Relaxed crystal structures

Ba3Te2O9 (P63/mmc), relaxed in r2SCAN:
{"group": "P6_3/mmc", "cell": {"a": 5.88, "c": 14.359}, "sites": [["Ba", "2c", "1/3", "2/3", 0.25], ["Ba", "4f", "1/3", "2/3", 0.5608], ["Te", "4e", 0, 0, 0.1495], ["O", "6h", 0.8572, 0.7144, 0.25], ["O", "12k", 0.1634, 0.3268, 0.0911]]}

LiBaBO3 (P21/c), relaxed in r2SCAN:
{"group": "P2_1/c", "cell": {"a": 6.479, "b": 7.114, "c": 7.414, "beta": 117.75}, "sites": [["Li", "4e", 0.0957, 0.071, 0.1974], ["Ba", "4e", 0.3239, 0.6394, 0.1644], ["B", "4e", 0.2104, 0.1635, 0.9172], ["O", "4e", 0.0136, 0.1624, 0.7277], ["O", "4e", 0.2566, 0.0054, 0.0381], ["O", "4e", 0.354, 0.1818, 0.4758]]}
